Relaxed structures from a DFT study of the Ti vacancy on Si-terminated C54 TiSi2(111)

They can include metastable forms and reference structures, such as a clean host or a free molecule. Learned potentials proposed many of the starting structures, and made any amorphous part.

A slab (Si80Ti39), relaxed in r2SCAN with the first 48 atoms held:
119
Lattice="-1.1573 14.2064 0 -13.072 4.7355 0 0 0 24" pbc="T T F"
Ti -5.915 2.704 6.5
Ti -1.157 2.704 6.5
Ti -9.472 7.44 6.5
Ti -4.715 7.44 6.5
Ti -13.029 12.175 6.5
Ti -8.272 12.175 6.5
Ti -3.515 12.175 6.5
Ti -11.829 16.911 6.5
Si -9.449 4.914 6.825
Si -4.692 4.914 6.825
Si -13.007 9.65 6.825
Si -8.249 9.65 6.825
Si -3.492 9.65 6.825
Si -11.807 14.385 6.825
Si -7.049 14.385 6.825
Si -2.292 14.385 6.825
Si -3.513 2.096 7.755
Si -11.828 6.831 7.755
Si -7.071 6.831 7.755
Si -2.313 6.831 7.755
Si -10.628 11.567 7.755
Si -5.871 11.567 7.755
Si -1.113 11.567 7.755
Si -9.428 16.302 7.755
Si -11.895 4.328 8.034
Si -7.137 4.328 8.034
Si -2.38 4.328 8.034
Si -10.695 9.064 8.034
Si -5.937 9.064 8.034
Si -1.18 9.064 8.034
Si -9.495 13.799 8.034
Si -4.737 13.799 8.034
Si -1.201 1.51 8.963
Si -9.516 6.245 8.963
Si -4.759 6.245 8.963
Si -13.073 10.981 8.963
Si -8.316 10.981 8.963
Si -3.559 10.981 8.963
Si -11.873 15.716 8.963
Si -7.116 15.716 8.963
Ti -9.493 3.72 9.289
Ti -4.736 3.72 9.289
Ti -13.051 8.455 9.289
Ti -8.293 8.455 9.289
Ti -3.536 8.455 9.289
Ti -11.851 13.191 9.289
Ti -7.093 13.191 9.289
Ti -2.336 13.191 9.289
Ti -7.128 5.64 10.21
Ti -2.386 5.636 10.197
Ti -11.885 5.66 10.212
Ti -10.68 10.401 10.216
Ti -5.952 10.381 10.236
Ti -1.185 10.394 10.189
Ti -9.487 15.135 10.174
Ti -4.732 15.107 10.206
Si -1.171 7.845 10.443
Si -4.722 12.559 10.442
Si -7.092 3.105 10.478
Si -2.345 3.094 10.467
Si -10.645 7.848 10.501
Si -5.909 7.831 10.462
Si -9.416 12.586 10.474
Si -13.022 17.321 10.462
Si -9.468 5.033 11.508
Si -4.695 5.035 11.494
Si -13.108 9.792 11.491
Si -3.486 9.773 11.488
Si -8.259 9.909 11.537
Si -11.88 14.545 11.46
Si -2.299 14.509 11.499
Si -7.056 14.559 11.535
Si -4.765 2.557 11.726
Si -8.401 7.273 11.714
Si -3.574 7.253 11.739
Si -11.993 12.02 11.728
Si -13.113 7.275 11.779
Si -2.383 11.999 11.762
Si -10.706 16.734 11.761
Si -7.05 12.098 11.942
Si -9.686 14.053 12.418
Si -11.878 4.45 12.537
Si -2.384 4.428 12.538
Si -7.177 4.451 12.536
Si -5.782 9.121 12.548
Si -10.916 9.232 12.485
Si -1.155 9.187 12.512
Si -4.627 13.843 12.485
Ti -9.709 11.531 12.95
Ti -5.885 6.589 13.126
Ti -10.675 6.696 13.112
Ti -1.219 6.685 13.12
Ti -8.333 16.141 13.128
Ti -2.388 1.894 13.158
Ti -4.683 11.355 13.151
Ti -13.041 16.146 13.157
Ti -9.511 3.831 13.912
Ti -4.739 3.778 13.916
Si -7.731 8.258 13.867
Ti -3.479 8.54 13.903
Ti -13.026 8.615 13.944
Ti -2.332 13.32 13.917
Ti -11.852 13.36 13.879
Si -6.07 15.377 13.992
Ti -7.56 10.732 14.127
Si -3.571 6.046 14.236
Si -13.078 6.134 14.229
Si -2.373 10.849 14.23
Si -11.925 10.882 14.242
Si -8.347 6.049 14.276
Si -10.605 15.53 14.318
Si -9.944 9.383 14.577
Si -9.097 13.611 14.579
Si -4.684 13.724 14.822
Si -2.302 4.086 14.879
Si -7.033 4.168 14.888
Si -1.08 8.934 14.866
Si -5.634 9.327 14.916
Si -12.983 18.399 14.887

A slab (Si80Ti39), relaxed in r2SCAN with the first 48 atoms held:
119
Lattice="-1.1573 14.2064 0 -13.072 4.7355 0 0 0 24" pbc="T T F"
Ti -5.915 2.704 6.5
Ti -1.157 2.704 6.5
Ti -9.472 7.44 6.5
Ti -4.715 7.44 6.5
Ti -13.029 12.175 6.5
Ti -8.272 12.175 6.5
Ti -3.515 12.175 6.5
Ti -11.829 16.911 6.5
Si -9.449 4.914 6.825
Si -4.692 4.914 6.825
Si -13.007 9.65 6.825
Si -8.249 9.65 6.825
Si -3.492 9.65 6.825
Si -11.807 14.385 6.825
Si -7.049 14.385 6.825
Si -2.292 14.385 6.825
Si -3.513 2.096 7.755
Si -11.828 6.831 7.755
Si -7.071 6.831 7.755
Si -2.313 6.831 7.755
Si -10.628 11.567 7.755
Si -5.871 11.567 7.755
Si -1.113 11.567 7.755
Si -9.428 16.302 7.755
Si -11.895 4.328 8.034
Si -7.137 4.328 8.034
Si -2.38 4.328 8.034
Si -10.695 9.064 8.034
Si -5.937 9.064 8.034
Si -1.18 9.064 8.034
Si -9.495 13.799 8.034
Si -4.737 13.799 8.034
Si -1.201 1.51 8.963
Si -9.516 6.245 8.963
Si -4.759 6.245 8.963
Si -13.073 10.981 8.963
Si -8.316 10.981 8.963
Si -3.559 10.981 8.963
Si -11.873 15.716 8.963
Si -7.116 15.716 8.963
Ti -9.493 3.72 9.289
Ti -4.736 3.72 9.289
Ti -13.051 8.455 9.289
Ti -8.293 8.455 9.289
Ti -3.536 8.455 9.289
Ti -11.851 13.191 9.289
Ti -7.093 13.191 9.289
Ti -2.336 13.191 9.289
Ti -11.894 5.647 10.207
Ti -2.376 5.643 10.207
Ti -7.142 5.656 10.189
Ti -10.672 10.384 10.241
Ti -5.943 10.382 10.206
Ti -1.184 10.383 10.204
Ti -9.478 15.113 10.212
Ti -4.737 15.111 10.209
Si -5.903 7.839 10.441
Si -4.72 12.57 10.43
Si -7.101 3.107 10.474
Si -2.339 3.101 10.468
Si -10.66 7.848 10.524
Si -1.142 7.835 10.473
Si -9.445 12.594 10.539
Si -13.022 17.308 10.457
Si -9.467 5.049 11.471
Si -4.713 5.067 11.491
Si -13.029 9.774 11.511
Si -8.252 9.79 11.492
Si -3.528 9.782 11.486
Si -11.795 14.516 11.507
Si -2.331 14.513 11.499
Si -7.08 14.544 11.573
Si -4.784 2.571 11.721
Si -3.587 7.28 11.749
Si -10.724 16.75 11.733
Si -13.114 7.268 11.777
Si -8.346 7.273 11.762
Si -11.909 12.01 11.773
Si -2.391 12.002 11.761
Si -7.088 12.053 11.86
Si -11.918 4.423 12.502
Si -2.391 4.431 12.515
Si -7.144 4.497 12.488
Si -5.974 9.15 12.484
Si -1.184 9.181 12.509
Si -4.711 13.857 12.495
Si -10.709 9.127 12.74
Si -9.448 13.908 12.731
Ti -9.509 11.377 13.042
Ti -2.406 1.912 13.15
Ti -10.7 6.598 13.098
Ti -1.208 6.675 13.105
Ti -13.075 16.144 13.131
Ti -8.33 16.248 13.062
Ti -5.934 6.656 13.158
Ti -4.742 11.364 13.168
Ti -4.761 3.845 13.901
Ti -9.509 3.861 13.897
Ti -13.061 8.615 13.933
Ti -8.312 8.623 13.918
Ti -3.586 8.608 13.902
Ti -2.356 13.338 13.91
Ti -11.903 13.362 13.937
Si -6.089 15.451 14.021
Si -7.212 11.121 14.134
Si -10.643 15.562 14.084
Si -3.614 6.125 14.22
Si -13.119 6.159 14.241
Si -8.388 6.157 14.23
Si -2.418 10.879 14.223
Si -12.032 10.9 14.305
Si -7.087 4.248 14.828
Si -5.913 9.245 14.814
Si -4.665 13.838 14.842
Si -12.987 18.449 14.848
Si -2.327 4.177 14.859
Si -1.165 8.956 14.86
Si -10.171 9.761 15.211
Si -10.37 12.115 15.478

A slab (Si80Ti39), relaxed in r2SCAN with the first 48 atoms held:
119
Lattice="-1.1573 14.2064 0 -13.072 4.7355 0 0 0 24" pbc="T T F"
Ti -5.915 2.704 6.5
Ti -1.157 2.704 6.5
Ti -9.472 7.44 6.5
Ti -4.715 7.44 6.5
Ti -13.029 12.175 6.5
Ti -8.272 12.175 6.5
Ti -3.515 12.175 6.5
Ti -11.829 16.911 6.5
Si -9.449 4.914 6.825
Si -4.692 4.914 6.825
Si -13.007 9.65 6.825
Si -8.249 9.65 6.825
Si -3.492 9.65 6.825
Si -11.807 14.385 6.825
Si -7.049 14.385 6.825
Si -2.292 14.385 6.825
Si -3.513 2.096 7.755
Si -11.828 6.831 7.755
Si -7.071 6.831 7.755
Si -2.313 6.831 7.755
Si -10.628 11.567 7.755
Si -5.871 11.567 7.755
Si -1.113 11.567 7.755
Si -9.428 16.302 7.755
Si -11.895 4.328 8.034
Si -7.137 4.328 8.034
Si -2.38 4.328 8.034
Si -10.695 9.064 8.034
Si -5.937 9.064 8.034
Si -1.18 9.064 8.034
Si -9.495 13.799 8.034
Si -4.737 13.799 8.034
Si -1.201 1.51 8.963
Si -9.516 6.245 8.963
Si -4.759 6.245 8.963
Si -13.073 10.981 8.963
Si -8.316 10.981 8.963
Si -3.559 10.981 8.963
Si -11.873 15.716 8.963
Si -7.116 15.716 8.963
Ti -9.493 3.72 9.289
Ti -4.736 3.72 9.289
Ti -13.051 8.455 9.289
Ti -8.293 8.455 9.289
Ti -3.536 8.455 9.289
Ti -11.851 13.191 9.289
Ti -7.093 13.191 9.289
Ti -2.336 13.191 9.289
Ti -11.898 5.649 10.205
Ti -2.369 5.643 10.206
Ti -7.14 5.657 10.19
Ti -10.679 10.396 10.203
Ti -5.943 10.389 10.226
Ti -1.188 10.385 10.205
Ti -9.479 15.113 10.223
Ti -4.736 15.11 10.217
Si -4.72 12.573 10.425
Si -7.104 3.107 10.477
Si -2.341 3.1 10.476
Si -10.668 7.842 10.461
Si -5.888 7.835 10.452
Si -1.142 7.838 10.469
Si -9.434 12.591 10.52
Si -13.021 17.31 10.467
Si -9.476 5.058 11.484
Si -4.705 5.061 11.49
Si -13.037 9.786 11.507
Si -8.239 9.786 11.482
Si -3.528 9.781 11.501
Si -11.794 14.514 11.512
Si -2.327 14.51 11.503
Si -7.086 14.529 11.587
Si -4.785 2.568 11.725
Si -11.925 12.036 11.726
Si -10.731 16.76 11.736
Si -13.112 7.278 11.763
Si -8.341 7.272 11.765
Si -3.573 7.27 11.764
Si -2.385 12.003 11.765
Si -7.108 12.045 11.918
Si -11.901 4.438 12.521
Si -2.381 4.449 12.532
Si -7.148 4.495 12.496
Si -5.987 9.138 12.491
Si -10.702 9.157 12.524
Si -1.183 9.177 12.517
Si -4.71 13.847 12.501
Si -9.498 13.911 12.711
Ti -9.532 11.37 12.986
Ti -2.413 1.913 13.141
Ti -10.694 6.66 13.141
Ti -13.079 16.139 13.127
Ti -8.334 16.245 13.077
Ti -5.919 6.643 13.155
Ti -1.158 6.683 13.158
Ti -4.749 11.363 13.205
Ti -9.51 3.878 13.905
Ti -4.753 3.852 13.901
Ti -13.048 8.597 13.943
Ti -8.304 8.624 13.91
Ti -3.563 8.599 13.914
Ti -11.866 13.329 13.9
Ti -2.357 13.325 13.916
Si -6.087 15.459 14.024
Si -10.67 15.587 14.073
Si -13.134 6.124 14.198
Si -3.588 6.118 14.241
Si -8.357 6.156 14.223
Si -11.774 10.812 14.15
Si -2.4 10.859 14.232
Si -7.231 11.099 14.255
Si -7.077 4.241 14.835
Si -5.885 9.209 14.818
Si -2.323 4.155 14.877
Si -10.637 8.744 14.914
Si -1.109 8.942 14.862
Si -4.652 13.861 14.85
Si -12.996 18.418 14.872
Si -9.291 10.69 15.553

A slab (Si80Ti39), relaxed in r2SCAN with the first 48 atoms held:
119
Lattice="-1.1573 14.2064 0 -13.072 4.7355 0 0 0 24" pbc="T T F"
Ti -5.915 2.704 6.5
Ti -1.157 2.704 6.5
Ti -9.472 7.44 6.5
Ti -4.715 7.44 6.5
Ti -13.029 12.175 6.5
Ti -8.272 12.175 6.5
Ti -3.515 12.175 6.5
Ti -11.829 16.911 6.5
Si -9.449 4.914 6.825
Si -4.692 4.914 6.825
Si -13.007 9.65 6.825
Si -8.249 9.65 6.825
Si -3.492 9.65 6.825
Si -11.807 14.385 6.825
Si -7.049 14.385 6.825
Si -2.292 14.385 6.825
Si -3.513 2.096 7.755
Si -11.828 6.831 7.755
Si -7.071 6.831 7.755
Si -2.313 6.831 7.755
Si -10.628 11.567 7.755
Si -5.871 11.567 7.755
Si -1.113 11.567 7.755
Si -9.428 16.302 7.755
Si -11.895 4.328 8.034
Si -7.137 4.328 8.034
Si -2.38 4.328 8.034
Si -10.695 9.064 8.034
Si -5.937 9.064 8.034
Si -1.18 9.064 8.034
Si -9.495 13.799 8.034
Si -4.737 13.799 8.034
Si -1.201 1.51 8.963
Si -9.516 6.245 8.963
Si -4.759 6.245 8.963
Si -13.073 10.981 8.963
Si -8.316 10.981 8.963
Si -3.559 10.981 8.963
Si -11.873 15.716 8.963
Si -7.116 15.716 8.963
Ti -9.493 3.72 9.289
Ti -4.736 3.72 9.289
Ti -13.051 8.455 9.289
Ti -8.293 8.455 9.289
Ti -3.536 8.455 9.289
Ti -11.851 13.191 9.289
Ti -7.093 13.191 9.289
Ti -2.336 13.191 9.289
Ti -2.379 5.645 10.206
Ti -11.895 5.651 10.205
Ti -7.142 5.656 10.209
Ti -10.683 10.386 10.212
Ti -5.944 10.389 10.216
Ti -1.185 10.385 10.206
Ti -9.487 15.12 10.204
Ti -4.741 15.114 10.214
Si -4.715 12.57 10.429
Si -7.104 3.111 10.468
Si -2.345 3.103 10.467
Si -10.659 7.84 10.478
Si -5.9 7.841 10.451
Si -1.147 7.836 10.47
Si -9.431 12.562 10.477
Si -13.02 17.314 10.468
Si -9.48 5.064 11.495
Si -4.717 5.066 11.492
Si -13.033 9.784 11.499
Si -8.254 9.816 11.503
Si -3.518 9.782 11.492
Si -11.842 14.528 11.507
Si -2.325 14.515 11.498
Si -7.052 14.555 11.548
Si -4.784 2.582 11.728
Si -13.116 7.274 11.761
Si -8.351 7.296 11.786
Si -3.58 7.27 11.763
Si -11.907 12.01 11.761
Si -2.38 12.009 11.764
Si -10.716 16.753 11.765
Si -7.09 12.072 11.857
Si -9.61 13.938 12.433
Si -11.906 4.445 12.522
Si -2.383 4.438 12.522
Si -7.162 4.465 12.511
Si -5.961 9.146 12.508
Si -10.7 9.182 12.534
Si -1.184 9.176 12.519
Si -4.685 13.851 12.498
Ti -2.415 1.913 13.142
Ti -10.711 6.668 13.146
Ti -1.186 6.665 13.143
Ti -9.512 11.42 13.12
Ti -8.355 16.16 13.132
Ti -5.936 6.644 13.159
Ti -4.722 11.362 13.174
Ti -13.068 16.147 13.162
Ti -4.771 3.83 13.911
Ti -9.521 3.905 13.905
Ti -13.076 8.617 13.916
Ti -3.56 8.607 13.911
Ti -8.295 8.685 13.942
Ti -11.825 13.348 13.927
Ti -2.361 13.34 13.918
Si -6.092 15.426 14.027
Si -7.15 11.12 14.125
Si -3.614 6.118 14.224
Si -13.144 6.152 14.215
Si -8.378 6.198 14.243
Si -11.917 10.878 14.201
Si -2.392 10.873 14.236
Si -10.714 15.643 14.279
Si -9.188 13.861 14.677
Si -5.88 9.213 14.845
Si -4.68 13.805 14.849
Si -2.346 4.166 14.865
Si -7.081 4.292 14.857
Si -10.634 8.965 14.883
Si -1.097 8.966 14.858
Si -12.996 18.461 14.872
